Relaxed structures: I4/mmm Na4OI2(001) on I-42d AgInTe2(001)

2 cells of Na4OI2(001) on 1 of AgInTe2(001), with [110] along [100]; the film is strained by −0.2% and −0.2% in the plane and +0.3% along its normal. The learned potential PET-MAD placed the film on the substrate, for up to three pairs of terminations. DFT then relaxed up to 6 Å on each side of the interface, with the rest of the substrate held and the rest of the film rigid, and the same atoms of each slab alone.

The interface (7 Ag, 12 I, 7 In, 24 Na, 6 O and 14 Te atoms), relaxed in r2SCAN+rVV10:
70
Lattice="6.4964 0 0 0 6.4964 0 0 0 60.48" pbc="T T F"
Te 4.595 5.431 7.116
Ag 4.149 3.596 8.979
In 5.988 6.089 9.277
Te 1.646 4.731 10.42
Te 4.761 1.645 10.739
In 0.046 3.262 12.209
Ag 3.062 6.338 12.178
Te 1.624 1.596 13.773
Te 4.872 4.9 13.773
Ag 0 0 15.359
In 3.248 3.248 15.359
Te 4.9 1.624 16.946
Te 1.596 4.872 16.946
In 3.248 0 18.532
Ag 0 3.248 18.532
Te 1.624 1.652 20.118
Te 4.872 4.845 20.118
In 0 0 21.704
Ag 3.248 3.248 21.704
Te 4.845 1.624 23.291
Te 1.652 4.872 23.291
Ag 3.112 0.156 24.915
In 0.024 3.203 24.855
Te 4.877 4.929 26.339
Te 1.465 1.576 26.634
In 2.795 3.717 27.82
Ag 0.291 5.597 28.107
Te 2.308 5.404 29.824
I 1.788 1.235 32.729
I 5.059 4.453 32.721
Na 5.038 1.205 32.942
Na 1.778 4.431 32.928
O 5.041 1.203 35.18
Na 0.166 2.832 35.177
Na 3.421 2.832 35.174
O 1.794 4.451 35.18
Na 0.17 6.074 35.169
Na 3.42 6.07 35.166
Na 5.041 1.202 37.438
Na 1.793 4.45 37.438
I 1.793 1.202 37.587
I 5.041 4.45 37.587
I 5.041 1.202 40.666
I 1.793 4.45 40.666
Na 1.793 1.202 40.814
Na 5.041 4.45 40.814
O 1.793 1.202 43.076
Na 0.169 2.826 43.076
Na 3.417 2.826 43.076
O 5.041 4.45 43.076
Na 0.169 6.074 43.076
Na 3.417 6.074 43.076
Na 1.793 1.202 45.339
Na 5.041 4.45 45.339
I 5.041 1.202 45.487
I 1.793 4.45 45.487
I 1.793 1.202 48.566
I 5.041 4.45 48.566
Na 5.041 1.202 48.714
Na 1.793 4.45 48.714
O 5.046 1.203 50.961
Na 0.174 2.829 50.969
Na 3.413 2.82 50.965
O 1.797 4.451 50.961
Na 0.164 6.069 50.965
Na 3.423 6.077 50.969
Na 5.043 1.199 53.197
Na 1.795 4.447 53.197
I 1.794 1.201 53.394
I 5.043 4.449 53.394

The strained slab of I4/mmm Na4OI2(001) alone (12 I, 24 Na and 6 O atoms), relaxed in r2SCAN+rVV10:
42
Lattice="6.4964 0 0 0 6.4964 0 0 0 34.56" pbc="T T F"
I 1.788 1.195 6.961
I 5.036 4.443 6.961
Na 5.036 1.195 7.158
Na 1.787 4.443 7.158
O 5.037 1.198 9.395
Na 0.164 2.822 9.391
Na 3.41 2.819 9.392
O 1.788 4.446 9.395
Na 0.161 6.068 9.392
Na 3.413 6.07 9.391
Na 5.035 1.196 11.643
Na 1.787 4.444 11.643
I 1.787 1.196 11.791
I 5.035 4.444 11.791
I 5.035 1.196 14.87
I 1.787 4.444 14.87
Na 1.787 1.196 15.018
Na 5.035 4.444 15.018
O 1.787 1.196 17.281
Na 0.163 2.82 17.281
Na 3.411 2.82 17.281
O 5.035 4.444 17.281
Na 0.163 6.069 17.281
Na 3.411 6.069 17.281
Na 1.787 1.196 19.544
Na 5.035 4.444 19.544
I 5.035 1.196 19.692
I 1.787 4.444 19.692
I 1.787 1.196 22.771
I 5.035 4.444 22.771
Na 5.035 1.196 22.919
Na 1.787 4.444 22.919
O 5.04 1.198 25.166
Na 0.169 2.823 25.174
Na 3.406 2.815 25.169
O 1.791 4.446 25.166
Na 0.158 6.063 25.169
Na 3.417 6.072 25.174
Na 5.037 1.193 27.402
Na 1.789 4.442 27.402
I 1.788 1.196 27.599
I 5.037 4.444 27.599
